Relaxed crystal structures

Mg5In3 (Fmmm), relaxed in r2SCAN:
{"group": "Fmmm", "cell": {"a": 6.453, "b": 8.751, "c": 12.707}, "sites": [["Mg", "4a", 0, 0, 0], ["Mg", "16j", 0.25, 0.25, 0.1259], ["In", "4b", 0, 0, 0.5], ["In", "8i", 0, 0, 0.2414]]}

Sr2Sn (Pnma), relaxed in HSEsol:
{"group": "Pnma", "cell": {"a": 8.317, "b": 5.341, "c": 10.001}, "sites": [["Sr", "4c", 0.0204, 0.25, 0.1819], ["Sr", "4c", 0.157, 0.25, 0.5739], ["Sn", "4c", 0.2514, 0.25, 0.8942]]}

K2Ga3 (I4/mmm), relaxed in r2SCAN:
{"group": "I4/mmm", "cell": {"a": 6.103, "c": 14.667}, "sites": [["K", "4d", 0, 0.5, 0.25], ["K", "4e", 0, 0, 0.3908], ["Ga", "4e", 0, 0, 0.1386], ["Ga", "8i", 0.2942, 0, 0]]}
